Relaxed structures from a DFT study of these cases:
- a 2-atom Zn cluster on bare monoclinic HfO2(-111)
- a single Zn adatom on bare monoclinic HfO2(-111)
- a 3-atom Zn cluster on bare monoclinic HfO2(-111)
- a 4-atom Zn cluster on bare monoclinic HfO2(-111)
- a 5-atom Zn cluster on bare monoclinic HfO2(-111)
- a 6-atom Zn cluster on bare monoclinic HfO2(-111)

They can include metastable forms and reference structures, such as a clean host or a free molecule. Learned potentials proposed many of the starting structures, and made any amorphous part.

A slab (Hf36O72Zn5), relaxed in r2SCAN+rVV10 with the first 36 atoms held:
113
Lattice="11.8704 0 0 -4.9449 11.0328 0 0 0 27.3" pbc="T T F"
O 7.924 3.174 2
O 2.319 6.852 2
O -3.286 10.529 2
O 10.59 0.416 2.448
O 4.985 4.093 2.448
O -0.62 7.771 2.448
O 4.385 0.5 2.553
O -1.22 4.177 2.553
O 5.045 7.855 2.553
O 8.164 0.628 2.949
Hf 9.442 2.306 2.904
O 2.559 4.306 2.949
Hf 3.837 5.984 2.904
O -3.046 7.983 2.949
Hf -1.768 9.662 2.904
O 1.771 1.988 3.136
O 8.036 5.665 3.136
O 2.431 9.343 3.136
Hf 3.79 2.556 3.16
Hf -1.815 6.234 3.16
Hf 4.451 9.911 3.16
Hf 6.25 0.095 3.445
Hf 0.579 0.316 3.425
Hf 0.645 3.772 3.445
Hf 6.844 3.994 3.425
Hf 6.91 7.45 3.445
Hf 1.239 7.671 3.425
O 5.826 2.098 3.943
O 0.221 5.776 3.943
O 6.486 9.454 3.943
O -0.571 2.208 4.154
O 5.695 5.886 4.154
O 0.09 9.564 4.154
O 8.513 3.06 4.492
O 2.908 6.738 4.492
O -2.697 10.416 4.492
O 3.73 2.891 5.134
O -1.872 6.562 5.132
O 4.393 10.237 5.132
O 6.635 0.175 5.498
O 1.033 3.847 5.507
O 7.299 7.538 5.499
O 0.228 0.261 5.728
O 6.49 3.943 5.741
O 0.891 7.623 5.728
Hf 5.477 2.03 6.041
Hf -0.121 5.706 6.048
Hf 6.147 9.373 6.034
O 4.213 0.425 6.207
O -1.381 4.103 6.239
O 4.873 7.789 6.205
Hf -0.287 2.237 6.273
Hf 5.986 5.927 6.295
Hf 0.367 9.594 6.269
O 9.632 1.667 6.531
Hf 8.533 3.534 6.495
Hf 2.936 7.203 6.489
Hf -2.676 10.881 6.483
O 4.044 5.354 6.573
O -1.575 9.035 6.557
Hf 8.377 0.089 6.731
Hf 2.783 3.76 6.763
Hf -2.828 7.427 6.757
O 8.038 5.513 7.044
O 2.418 9.191 7.049
O 1.757 1.829 7.058
O 7.215 1.914 7.278
O 1.636 5.605 7.264
O -3.996 9.27 7.289
O -1.083 6.608 7.632
O 5.19 10.265 7.644
O 4.506 2.868 7.653
O -0.315 2.576 8.312
O 6.016 6.419 8.289
O 0.398 10.048 8.298
O 8.834 3.527 8.6
O 3.197 7.302 8.639
O -2.4 10.91 8.6
O 2.39 3.645 8.845
O 3.08 11.028 8.822
O -3.167 7.357 8.858
Hf 1.431 1.738 9.286
Hf 7.596 1.987 9.335
Hf 7.637 5.447 9.333
Hf 2.014 5.69 9.343
Hf 2.112 9.101 9.26
Hf -3.615 9.351 9.344
O 6.49 3.755 9.636
O 0.034 5.096 9.555
O 0.862 7.46 9.642
Hf 5.13 10.6 9.615
O 0.234 0.124 9.721
Hf 4.459 3.18 9.672
Hf -1.172 6.866 9.661
O 5.7 1.413 9.839
Hf -1.236 3.476 9.832
O 6.344 8.847 9.829
O 4.03 5.243 9.907
Hf 5.076 7.162 9.944
Hf -0.576 10.807 9.852
O 9.473 1.599 10.239
O -1.75 8.996 10.237
O 3.241 1.588 10.298
O -2.367 5.296 10.282
O 3.914 9.102 10.324
O 0.407 2.709 10.821
O 6.634 6.298 10.777
O 0.972 9.902 10.829
Zn 1.462 4.123 11.768
Zn 3.966 4.768 12.22
Zn 1.062 8.558 12.236
Zn 0.082 6.273 12.383
Zn 3.038 7.053 12.357

A slab (Hf36O72Zn5), relaxed in r2SCAN+rVV10 with the first 36 atoms held:
113
Lattice="11.8704 0 0 -4.9449 11.0328 0 0 0 27.3" pbc="T T F"
O 7.924 3.174 2
O 2.319 6.852 2
O -3.286 10.529 2
O 10.59 0.416 2.448
O 4.985 4.093 2.448
O -0.62 7.771 2.448
O 4.385 0.5 2.553
O -1.22 4.177 2.553
O 5.045 7.855 2.553
O 8.164 0.628 2.949
Hf 9.442 2.306 2.904
O 2.559 4.306 2.949
Hf 3.837 5.984 2.904
O -3.046 7.983 2.949
Hf -1.768 9.662 2.904
O 1.771 1.988 3.136
O 8.036 5.665 3.136
O 2.431 9.343 3.136
Hf 3.79 2.556 3.16
Hf -1.815 6.234 3.16
Hf 4.451 9.911 3.16
Hf 6.25 0.095 3.445
Hf 0.579 0.316 3.425
Hf 0.645 3.772 3.445
Hf 6.844 3.994 3.425
Hf 6.91 7.45 3.445
Hf 1.239 7.671 3.425
O 5.826 2.098 3.943
O 0.221 5.776 3.943
O 6.486 9.454 3.943
O -0.571 2.208 4.154
O 5.695 5.886 4.154
O 0.09 9.564 4.154
O 8.513 3.06 4.492
O 2.908 6.738 4.492
O -2.697 10.416 4.492
O 3.733 2.907 5.136
O -1.869 6.575 5.128
O 4.398 10.251 5.13
O 6.638 0.181 5.498
O 1.039 3.849 5.504
O 7.299 7.54 5.494
O 0.23 0.265 5.73
O 6.489 3.945 5.737
O 0.888 7.622 5.734
Hf 5.474 2.033 6.042
Hf -0.11 5.7 6.044
Hf 6.143 9.373 6.033
O 4.208 0.428 6.179
O -1.385 4.104 6.206
O 4.865 7.79 6.188
Hf -0.286 2.243 6.268
Hf 5.986 5.93 6.282
Hf 0.371 9.599 6.268
Hf 8.535 3.541 6.494
Hf 2.927 7.2 6.5
Hf -2.672 10.886 6.481
O 9.64 1.672 6.553
O 4.053 5.357 6.59
O -1.564 9.033 6.583
Hf 8.376 0.092 6.731
Hf -2.833 7.427 6.746
Hf 2.782 3.772 6.775
O 8.034 5.515 7.042
O 2.425 9.195 7.041
O 1.762 1.836 7.059
O 7.219 1.923 7.28
O 1.63 5.598 7.275
O -3.993 9.273 7.283
O -1.111 6.56 7.626
O 5.186 10.255 7.644
O 4.5 2.857 7.662
O -0.287 2.651 8.297
O 6.062 6.498 8.264
O 0.43 10.133 8.275
O 8.851 3.552 8.603
O 3.211 7.295 8.638
O -2.384 10.923 8.593
O 8.034 0.009 8.824
O 2.399 3.669 8.869
O -3.156 7.367 8.855
Hf 1.447 1.749 9.268
Hf 7.608 2.001 9.332
Hf 7.655 5.472 9.346
Hf 2.114 9.117 9.26
Hf -3.604 9.366 9.331
Hf 2.031 5.694 9.402
O 0.838 7.492 9.459
O 6.502 3.779 9.589
Hf -1.155 6.876 9.622
Hf 5.133 10.605 9.613
O 0.234 0.14 9.659
Hf 4.479 3.208 9.68
O 0.044 5.125 9.68
Hf -1.232 3.487 9.827
O 6.368 8.866 9.848
Hf -0.551 10.835 9.841
O 5.726 1.439 9.892
O 4.075 5.267 9.887
Hf 5.084 7.187 9.874
O 9.483 1.611 10.227
O -1.732 9.009 10.223
O 3.249 1.607 10.287
O -2.356 5.325 10.322
O 3.93 9.088 10.302
O 0.379 2.659 10.813
O 6.597 6.293 10.771
O 0.95 9.851 10.808
Zn 1.446 3.885 11.901
Zn 0.43 8.295 11.992
Zn 3.916 4.74 12.255
Zn 1.946 6.404 12.335
Zn 2.251 4.829 14.163

A slab (Hf36O72Zn5), relaxed in r2SCAN+rVV10 with the first 36 atoms held:
113
Lattice="11.8704 0 0 -4.9449 11.0328 0 0 0 27.3" pbc="T T F"
O 7.924 3.174 2
O 2.319 6.852 2
O -3.286 10.529 2
O 10.59 0.416 2.448
O 4.985 4.093 2.448
O -0.62 7.771 2.448
O 4.385 0.5 2.553
O -1.22 4.177 2.553
O 5.045 7.855 2.553
O 8.164 0.628 2.949
Hf 9.442 2.306 2.904
O 2.559 4.306 2.949
Hf 3.837 5.984 2.904
O -3.046 7.983 2.949
Hf -1.768 9.662 2.904
O 1.771 1.988 3.136
O 8.036 5.665 3.136
O 2.431 9.343 3.136
Hf 3.79 2.556 3.16
Hf -1.815 6.234 3.16
Hf 4.451 9.911 3.16
Hf 6.25 0.095 3.445
Hf 0.579 0.316 3.425
Hf 0.645 3.772 3.445
Hf 6.844 3.994 3.425
Hf 6.91 7.45 3.445
Hf 1.239 7.671 3.425
O 5.826 2.098 3.943
O 0.221 5.776 3.943
O 6.486 9.454 3.943
O -0.571 2.208 4.154
O 5.695 5.886 4.154
O 0.09 9.564 4.154
O 8.513 3.06 4.492
O 2.908 6.738 4.492
O -2.697 10.416 4.492
O 3.735 2.9 5.134
O -1.868 6.577 5.127
O 4.399 10.25 5.129
O 6.637 0.184 5.497
O 1.036 3.846 5.504
O 7.3 7.538 5.498
O 0.228 0.265 5.729
O 6.493 3.947 5.742
O 0.885 7.625 5.732
Hf 5.479 2.034 6.035
Hf -0.109 5.7 6.044
Hf 6.146 9.375 6.031
O 4.211 0.427 6.177
O -1.385 4.102 6.197
O 4.871 7.79 6.193
Hf -0.286 2.245 6.278
Hf 5.98 5.935 6.299
Hf 0.371 9.601 6.271
Hf 8.539 3.538 6.493
Hf 2.926 7.199 6.49
Hf -2.67 10.889 6.482
O 9.639 1.674 6.565
O 4.049 5.356 6.579
O -1.561 9.028 6.595
Hf 8.375 0.093 6.727
Hf -2.831 7.425 6.743
Hf 2.775 3.775 6.765
O 2.422 9.197 7.037
O 1.754 1.83 7.053
O 8.034 5.511 7.053
O 7.22 1.928 7.281
O 1.634 5.605 7.261
O -3.988 9.278 7.28
O -1.124 6.531 7.627
O 5.186 10.253 7.639
O 4.505 2.853 7.656
O -0.29 2.674 8.309
O 6.059 6.463 8.291
O 0.441 10.141 8.282
O 8.841 3.567 8.616
O 3.243 7.317 8.624
O -2.368 10.925 8.6
O 8.04 0.016 8.814
O 2.387 3.656 8.832
O -3.17 7.364 8.851
Hf 1.458 1.761 9.276
Hf 7.613 1.996 9.335
Hf 7.655 5.451 9.313
Hf 2.126 9.114 9.251
Hf -3.611 9.364 9.326
Hf 2.038 5.7 9.4
O 0.83 7.5 9.396
O 0.24 0.136 9.639
Hf 4.473 3.195 9.646
O 6.508 3.765 9.631
Hf -1.169 6.888 9.621
Hf 5.147 10.623 9.601
O 0.062 5.142 9.779
O 4.103 5.218 9.788
Hf -0.549 10.821 9.85
O 5.738 1.414 9.905
Hf -1.222 3.483 9.875
Hf 5.003 7.232 9.887
O 6.37 8.849 9.88
O 9.49 1.617 10.237
O -1.744 9.001 10.217
O 3.265 1.613 10.306
O -2.373 5.338 10.31
O 3.942 9.129 10.279
O 0.412 2.643 10.802
O 6.583 6.246 10.83
O 0.942 9.781 10.828
Zn 0.463 8.098 11.787
Zn 1.29 4.075 11.862
Zn 3.117 5.824 11.946
Zn 5.442 5.292 12.205
Zn -0.173 5.797 12.71

A slab (Hf36O72Zn5), relaxed in r2SCAN+rVV10 with the first 36 atoms held:
113
Lattice="11.8704 0 0 -4.9449 11.0328 0 0 0 27.3" pbc="T T F"
O 7.924 3.174 2
O 2.319 6.852 2
O -3.286 10.529 2
O 10.59 0.416 2.448
O 4.985 4.093 2.448
O -0.62 7.771 2.448
O 4.385 0.5 2.553
O -1.22 4.177 2.553
O 5.045 7.855 2.553
O 8.164 0.628 2.949
Hf 9.442 2.306 2.904
O 2.559 4.306 2.949
Hf 3.837 5.984 2.904
O -3.046 7.983 2.949
Hf -1.768 9.662 2.904
O 1.771 1.988 3.136
O 8.036 5.665 3.136
O 2.431 9.343 3.136
Hf 3.79 2.556 3.16
Hf -1.815 6.234 3.16
Hf 4.451 9.911 3.16
Hf 6.25 0.095 3.445
Hf 0.579 0.316 3.425
Hf 0.645 3.772 3.445
Hf 6.844 3.994 3.425
Hf 6.91 7.45 3.445
Hf 1.239 7.671 3.425
O 5.826 2.098 3.943
O 0.221 5.776 3.943
O 6.486 9.454 3.943
O -0.571 2.208 4.154
O 5.695 5.886 4.154
O 0.09 9.564 4.154
O 8.513 3.06 4.492
O 2.908 6.738 4.492
O -2.697 10.416 4.492
O 3.735 2.91 5.136
O -1.867 6.576 5.127
O 4.399 10.252 5.13
O 6.637 0.179 5.499
O 1.039 3.847 5.504
O 7.299 7.539 5.494
O 0.232 0.266 5.732
O 6.492 3.946 5.738
O 0.889 7.623 5.734
Hf 5.474 2.035 6.043
Hf -0.108 5.701 6.046
Hf 6.144 9.373 6.034
O 4.209 0.429 6.172
O -1.384 4.105 6.201
O 4.866 7.79 6.184
Hf -0.286 2.244 6.268
Hf 5.986 5.93 6.281
Hf 0.371 9.599 6.267
Hf 8.538 3.542 6.494
Hf 2.928 7.198 6.501
Hf -2.67 10.887 6.479
O 9.64 1.672 6.558
O 4.056 5.356 6.595
O -1.565 9.033 6.584
Hf 8.375 0.092 6.729
Hf -2.831 7.426 6.744
Hf 2.781 3.773 6.773
O 8.033 5.514 7.047
O 2.426 9.192 7.046
O 1.764 1.836 7.061
O 7.221 1.925 7.278
O 1.632 5.599 7.273
O -3.99 9.273 7.281
O -1.113 6.556 7.625
O 5.182 10.249 7.644
O 4.499 2.854 7.662
O -0.28 2.661 8.291
O 6.068 6.508 8.261
O 0.436 10.139 8.27
O 8.854 3.552 8.604
O 3.214 7.291 8.642
O -2.379 10.922 8.59
O 8.035 0.011 8.821
O 2.409 3.678 8.871
O -3.15 7.37 8.857
Hf 1.451 1.754 9.267
Hf 7.61 2.002 9.331
Hf 7.661 5.476 9.347
Hf 2.121 9.119 9.258
Hf -3.601 9.367 9.33
Hf 2.03 5.695 9.415
O 0.841 7.495 9.453
O 0.236 0.145 9.637
O 6.504 3.782 9.586
Hf -1.151 6.875 9.624
Hf 5.137 10.613 9.611
Hf 4.484 3.208 9.68
O 0.045 5.127 9.681
Hf -1.228 3.489 9.826
Hf -0.552 10.839 9.834
O 5.729 1.443 9.9
O 4.083 5.275 9.909
Hf 5.093 7.199 9.867
O 6.376 8.876 9.87
O 9.485 1.61 10.228
O -1.73 9.017 10.23
O 3.254 1.606 10.282
O -2.352 5.325 10.321
O 3.936 9.091 10.295
O 0.38 2.652 10.807
O 6.603 6.299 10.768
O 0.95 9.854 10.807
Zn 1.457 3.838 11.945
Zn 0.382 8.315 11.954
Zn 3.849 4.835 12.165
Zn 1.783 6.369 12.362
Zn 2.355 4.811 14.148

A slab (Hf36O72Zn5), relaxed in PBEsol with the first 36 atoms held:
113
Lattice="11.8704 0 0 -4.9449 11.0328 0 0 0 27.3" pbc="T T F"
O 7.924 3.174 2
O 2.319 6.852 2
O -3.286 10.529 2
O 10.59 0.416 2.448
O 4.985 4.093 2.448
O -0.62 7.771 2.448
O 4.385 0.5 2.553
O -1.22 4.177 2.553
O 5.045 7.855 2.553
O 8.164 0.628 2.949
Hf 9.442 2.306 2.904
O 2.559 4.306 2.949
Hf 3.837 5.984 2.904
O -3.046 7.983 2.949
Hf -1.768 9.662 2.904
O 1.771 1.988 3.136
O 8.036 5.665 3.136
O 2.431 9.343 3.136
Hf 3.79 2.556 3.16
Hf -1.815 6.234 3.16
Hf 4.451 9.911 3.16
Hf 6.25 0.095 3.445
Hf 0.579 0.316 3.425
Hf 0.645 3.772 3.445
Hf 6.844 3.994 3.425
Hf 6.91 7.45 3.445
Hf 1.239 7.671 3.425
O 5.826 2.098 3.943
O 0.221 5.776 3.943
O 6.486 9.454 3.943
O -0.571 2.208 4.154
O 5.695 5.886 4.154
O 0.09 9.564 4.154
O 8.513 3.06 4.492
O 2.908 6.738 4.492
O -2.697 10.416 4.492
O 3.732 2.893 5.133
O -1.871 6.572 5.127
O 4.397 10.247 5.129
O 6.634 0.185 5.496
O 1.032 3.846 5.502
O 7.298 7.537 5.497
O 0.229 0.263 5.726
O 6.495 3.946 5.737
O 0.886 7.623 5.726
Hf 5.475 2.029 6.03
Hf -0.114 5.696 6.038
Hf 6.143 9.37 6.024
O 4.208 0.424 6.179
O -1.39 4.099 6.194
O 4.868 7.787 6.193
Hf -0.285 2.246 6.275
Hf 5.982 5.936 6.297
Hf 0.372 9.601 6.269
Hf 8.533 3.536 6.493
Hf 2.919 7.196 6.489
Hf -2.675 10.885 6.482
O 9.639 1.675 6.567
O 4.048 5.357 6.573
O -1.562 9.028 6.592
Hf 8.374 0.095 6.728
Hf -2.83 7.425 6.747
Hf 2.776 3.777 6.765
O 2.418 9.196 7.035
O 1.749 1.828 7.053
O 8.027 5.51 7.058
O 7.22 1.926 7.278
O 1.634 5.6 7.253
O -3.988 9.274 7.276
O 4.506 2.859 7.65
O -1.126 6.527 7.624
O 5.183 10.252 7.631
O -0.289 2.687 8.305
O 6.054 6.461 8.29
O 0.439 10.143 8.279
O 8.833 3.568 8.619
O 3.247 7.314 8.618
O -2.37 10.925 8.6
O 8.038 0.01 8.813
O 2.387 3.655 8.827
O -3.172 7.361 8.851
Hf 2.125 9.105 9.245
Hf 1.458 1.757 9.269
Hf 7.611 1.994 9.331
Hf 7.651 5.445 9.313
Hf -3.609 9.364 9.32
Hf 2.035 5.702 9.39
O 0.827 7.492 9.366
O 0.236 0.135 9.63
Hf 4.468 3.192 9.641
O 6.504 3.76 9.647
Hf -1.173 6.887 9.621
Hf 5.144 10.62 9.59
O 0.063 5.141 9.791
O 4.093 5.222 9.797
Hf -0.547 10.815 9.848
O 5.736 1.414 9.906
Hf -1.222 3.48 9.872
Hf 5.004 7.232 9.879
O 6.369 8.851 9.875
O 9.488 1.611 10.227
O -1.75 9 10.213
O 3.265 1.61 10.299
O -2.376 5.335 10.306
O 3.945 9.12 10.273
O 0.404 2.627 10.8
O 6.577 6.246 10.828
O 0.941 9.771 10.82
Zn 1.31 4.065 11.837
Zn 0.483 8.056 11.759
Zn 3.076 5.87 11.943
Zn 5.394 5.308 12.201
Zn -0.166 5.772 12.685

A slab (Hf36O72Zn5), relaxed in rev-vdW-DF2 with the first 36 atoms held:
113
Lattice="11.8704 0 0 -4.9449 11.0328 0 0 0 27.3" pbc="T T F"
O 7.924 3.174 2
O 2.319 6.852 2
O -3.286 10.529 2
O 10.59 0.416 2.448
O 4.985 4.093 2.448
O -0.62 7.771 2.448
O 4.385 0.5 2.553
O -1.22 4.177 2.553
O 5.045 7.855 2.553
O 8.164 0.628 2.949
Hf 9.442 2.306 2.904
O 2.559 4.306 2.949
Hf 3.837 5.984 2.904
O -3.046 7.983 2.949
Hf -1.768 9.662 2.904
O 1.771 1.988 3.136
O 8.036 5.665 3.136
O 2.431 9.343 3.136
Hf 3.79 2.556 3.16
Hf -1.815 6.234 3.16
Hf 4.451 9.911 3.16
Hf 6.25 0.095 3.445
Hf 0.579 0.316 3.425
Hf 0.645 3.772 3.445
Hf 6.844 3.994 3.425
Hf 6.91 7.45 3.445
Hf 1.239 7.671 3.425
O 5.826 2.098 3.943
O 0.221 5.776 3.943
O 6.486 9.454 3.943
O -0.571 2.208 4.154
O 5.695 5.886 4.154
O 0.09 9.564 4.154
O 8.513 3.06 4.492
O 2.908 6.738 4.492
O -2.697 10.416 4.492
O 3.73 2.9 5.147
O -1.873 6.577 5.142
O 4.394 10.249 5.143
O 6.641 0.185 5.509
O 1.038 3.852 5.516
O 7.302 7.54 5.511
O 0.227 0.262 5.745
O 6.489 3.943 5.756
O 0.883 7.62 5.75
Hf 5.481 2.028 6.045
Hf 6.144 9.374 6.046
Hf -0.117 5.702 6.061
O 4.207 0.425 6.193
O -1.392 4.099 6.214
O 4.865 7.786 6.211
Hf -0.287 2.245 6.295
Hf 5.983 5.934 6.318
Hf 0.374 9.601 6.295
Hf 8.529 3.534 6.517
Hf 2.92 7.196 6.517
Hf -2.676 10.882 6.505
O 9.639 1.67 6.586
O 4.046 5.349 6.606
O -1.561 9.024 6.618
Hf 8.374 0.084 6.76
Hf 2.768 3.766 6.788
Hf -2.834 7.418 6.776
O 1.752 1.829 7.082
O 8.022 5.51 7.081
O 2.419 9.191 7.068
O 7.212 1.92 7.315
O 1.623 5.594 7.307
O -3.995 9.272 7.314
O 4.507 2.845 7.685
O -1.124 6.523 7.668
O 5.19 10.245 7.675
O -0.29 2.674 8.342
O 6.037 6.457 8.331
O 0.428 10.139 8.319
O 8.844 3.563 8.65
O -2.372 10.93 8.639
O 3.246 7.293 8.665
O 8.038 0.009 8.857
O 2.39 3.656 8.877
O -3.175 7.358 8.894
Hf 1.452 1.754 9.33
Hf 2.105 9.112 9.321
Hf 7.613 1.993 9.381
Hf 7.645 5.46 9.389
Hf 2.029 5.693 9.436
O 0.827 7.484 9.432
Hf -3.61 9.364 9.373
O 0.232 0.136 9.705
Hf 4.474 3.187 9.671
O 6.499 3.766 9.67
Hf -1.167 6.892 9.679
Hf 5.136 10.613 9.653
O 0.057 5.138 9.838
Hf -1.224 3.476 9.915
O 4.069 5.205 9.944
Hf 5.02 7.213 9.944
O 6.369 8.844 9.931
Hf -0.539 10.803 9.921
O 5.736 1.419 9.967
O 9.482 1.611 10.302
O -1.757 8.993 10.281
O 3.935 9.114 10.349
O 3.257 1.625 10.379
O -2.377 5.334 10.386
O 0.405 2.648 10.867
O 6.567 6.246 10.89
O 0.949 9.784 10.87
Zn 1.422 4.073 11.935
Zn 0.493 7.952 12.044
Zn 2.996 6.215 12.102
Zn 5.325 5.292 12.505
Zn -0.492 5.415 13.075

A slab (Hf36O72Zn5), relaxed in PBEsol with the first 36 atoms held:
113
Lattice="11.8704 0 0 -4.9449 11.0328 0 0 0 27.3" pbc="T T F"
O 7.924 3.174 2
O 2.319 6.852 2
O -3.286 10.529 2
O 10.59 0.416 2.448
O 4.985 4.093 2.448
O -0.62 7.771 2.448
O 4.385 0.5 2.553
O -1.22 4.177 2.553
O 5.045 7.855 2.553
O 8.164 0.628 2.949
Hf 9.442 2.306 2.904
O 2.559 4.306 2.949
Hf 3.837 5.984 2.904
O -3.046 7.983 2.949
Hf -1.768 9.662 2.904
O 1.771 1.988 3.136
O 8.036 5.665 3.136
O 2.431 9.343 3.136
Hf 3.79 2.556 3.16
Hf -1.815 6.234 3.16
Hf 4.451 9.911 3.16
Hf 6.25 0.095 3.445
Hf 0.579 0.316 3.425
Hf 0.645 3.772 3.445
Hf 6.844 3.994 3.425
Hf 6.91 7.45 3.445
Hf 1.239 7.671 3.425
O 5.826 2.098 3.943
O 0.221 5.776 3.943
O 6.486 9.454 3.943
O -0.571 2.208 4.154
O 5.695 5.886 4.154
O 0.09 9.564 4.154
O 8.513 3.06 4.492
O 2.908 6.738 4.492
O -2.697 10.416 4.492
O 3.732 2.904 5.135
O -1.87 6.572 5.127
O 4.396 10.247 5.13
O 6.634 0.18 5.497
O 1.035 3.848 5.502
O 7.297 7.539 5.493
O 0.233 0.264 5.728
O 6.493 3.944 5.734
O 0.89 7.621 5.73
Hf 5.47 2.03 6.035
Hf -0.112 5.696 6.04
Hf 6.139 9.367 6.027
O 4.205 0.426 6.175
O -1.389 4.102 6.2
O 4.862 7.787 6.186
Hf -0.285 2.245 6.265
Hf 5.988 5.931 6.278
Hf 0.373 9.599 6.265
Hf 8.531 3.538 6.493
Hf 2.921 7.193 6.501
Hf -2.676 10.884 6.479
O 9.64 1.672 6.557
O 4.055 5.356 6.587
O -1.565 9.033 6.582
Hf 8.375 0.093 6.732
Hf -2.83 7.426 6.748
Hf 2.781 3.775 6.775
O 8.028 5.513 7.047
O 2.42 9.19 7.047
O 1.757 1.835 7.061
O 7.22 1.921 7.275
O 1.63 5.594 7.273
O -3.991 9.268 7.277
O -1.112 6.557 7.621
O 5.179 10.248 7.637
O 4.499 2.857 7.653
O -0.28 2.67 8.289
O 6.065 6.506 8.26
O 0.431 10.134 8.27
O 8.847 3.551 8.604
O 3.211 7.287 8.641
O -2.384 10.924 8.59
O 8.03 0.005 8.819
O 2.406 3.672 8.864
O -3.154 7.367 8.855
Hf 1.448 1.749 9.263
Hf 7.61 2 9.327
Hf 7.657 5.468 9.341
Hf 2.117 9.11 9.255
Hf -3.603 9.368 9.323
Hf 2.031 5.69 9.412
O 0.84 7.484 9.449
O 0.23 0.141 9.63
O 6.501 3.776 9.598
Hf -1.157 6.873 9.622
Hf 5.132 10.608 9.602
Hf 4.479 3.202 9.668
O 0.044 5.127 9.695
Hf -1.229 3.486 9.824
Hf -0.553 10.833 9.833
O 5.726 1.442 9.899
O 4.083 5.27 9.892
Hf 5.093 7.194 9.866
O 6.374 8.875 9.875
O 9.482 1.605 10.219
O -1.74 9.017 10.225
O 3.255 1.605 10.28
O -2.355 5.323 10.315
O 3.936 9.085 10.288
O 0.37 2.64 10.805
O 6.601 6.293 10.765
O 0.949 9.851 10.804
Zn 1.465 3.843 11.924
Zn 0.356 8.294 11.94
Zn 3.857 4.832 12.168
Zn 1.786 6.368 12.345
Zn 2.342 4.812 14.141

A slab (Hf36O72Zn5), relaxed in rev-vdW-DF2 with the first 36 atoms held:
113
Lattice="11.8704 0 0 -4.9449 11.0328 0 0 0 27.3" pbc="T T F"
O 7.924 3.174 2
O 2.319 6.852 2
O -3.286 10.529 2
O 10.59 0.416 2.448
O 4.985 4.093 2.448
O -0.62 7.771 2.448
O 4.385 0.5 2.553
O -1.22 4.177 2.553
O 5.045 7.855 2.553
O 8.164 0.628 2.949
Hf 9.442 2.306 2.904
O 2.559 4.306 2.949
Hf 3.837 5.984 2.904
O -3.046 7.983 2.949
Hf -1.768 9.662 2.904
O 1.771 1.988 3.136
O 8.036 5.665 3.136
O 2.431 9.343 3.136
Hf 3.79 2.556 3.16
Hf -1.815 6.234 3.16
Hf 4.451 9.911 3.16
Hf 6.25 0.095 3.445
Hf 0.579 0.316 3.425
Hf 0.645 3.772 3.445
Hf 6.844 3.994 3.425
Hf 6.91 7.45 3.445
Hf 1.239 7.671 3.425
O 5.826 2.098 3.943
O 0.221 5.776 3.943
O 6.486 9.454 3.943
O -0.571 2.208 4.154
O 5.695 5.886 4.154
O 0.09 9.564 4.154
O 8.513 3.06 4.492
O 2.908 6.738 4.492
O -2.697 10.416 4.492
O 3.73 2.905 5.149
O -1.872 6.575 5.143
O 4.393 10.249 5.144
O 6.64 0.183 5.51
O 1.039 3.853 5.515
O 7.302 7.54 5.508
O 0.227 0.261 5.748
O 6.488 3.94 5.754
O 0.885 7.618 5.751
Hf 6.141 9.373 6.049
Hf 5.476 2.029 6.052
Hf -0.115 5.701 6.059
O 4.205 0.426 6.195
O -1.39 4.101 6.22
O 4.862 7.786 6.204
Hf -0.286 2.243 6.29
Hf 5.986 5.93 6.304
Hf 0.375 9.601 6.292
Hf 8.529 3.532 6.516
Hf 2.921 7.197 6.523
Hf -2.678 10.88 6.504
O 9.64 1.665 6.581
O 4.05 5.349 6.615
O -1.565 9.027 6.609
Hf 8.373 0.079 6.765
Hf 2.774 3.763 6.795
Hf -2.834 7.42 6.777
O 1.755 1.832 7.084
O 8.026 5.51 7.073
O 2.416 9.19 7.073
O 7.213 1.913 7.315
O 1.621 5.59 7.312
O -3.997 9.267 7.315
O 4.505 2.848 7.693
O -1.11 6.544 7.669
O 5.184 10.238 7.683
O -0.285 2.662 8.334
O 6.044 6.48 8.309
O 0.418 10.126 8.316
O 8.849 3.551 8.641
O -2.389 10.931 8.634
O 3.218 7.281 8.671
O 8.033 0 8.868
O 2.398 3.662 8.9
O -3.162 7.359 8.895
Hf 1.443 1.747 9.326
Hf 2.094 9.117 9.337
Hf 7.607 1.995 9.38
Hf 7.659 5.468 9.397
Hf 2.03 5.688 9.435
Hf -3.611 9.364 9.376
O 0.838 7.478 9.518
O 6.495 3.778 9.636
O 0.222 0.136 9.71
Hf 4.475 3.206 9.7
Hf -1.158 6.878 9.68
Hf 5.124 10.592 9.666
O 0.052 5.123 9.78
Hf -1.229 3.477 9.888
Hf 5.074 7.167 9.934
O 6.364 8.852 9.925
Hf -0.545 10.819 9.912
O 5.724 1.441 9.961
O 4.044 5.247 10.006
O 9.474 1.604 10.299
O -1.754 9.005 10.284
O 3.245 1.625 10.369
O -2.357 5.319 10.391
O 3.922 9.071 10.375
O 6.6 6.278 10.839
O 0.377 2.645 10.876
O 0.949 9.844 10.865
Zn 1.484 3.888 12.024
Zn 0.313 8.176 12.224
Zn 2.281 6.45 12.387
Zn 4.147 4.489 12.671
Zn 2.111 4.974 14.436
